Relaxed crystal structures

Ba3In2O5F2 (I4/mmm), relaxed in r2SCAN+rVV10:
{"group": "I4/mmm", "cell": {"a": 4.185, "c": 22.591}, "sites": [["Ba", "2a", 0, 0, 0], ["Ba", "4e", 0, 0, 0.1768], ["In", "4e", 0, 0, 0.4079], ["O", "2b", 0, 0, 0.5], ["O", "8g", 0, 0.5, 0.104], ["F", "4e", 0, 0, 0.2962]]}

InBF4 (Pnma), relaxed in r2SCAN+rVV10:
{"group": "Pnma", "cell": {"a": 8.957, "b": 5.54, "c": 7.133}, "sites": [["In", "4c", 0.1808, 0.25, 0.1732], ["B", "4c", 0.071, 0.25, 0.6879], ["F", "4c", 0.1943, 0.25, 0.5662], ["F", "4c", 0.4378, 0.25, 0.9117], ["F", "8d", 0.0791, 0.0436, 0.8035]]}
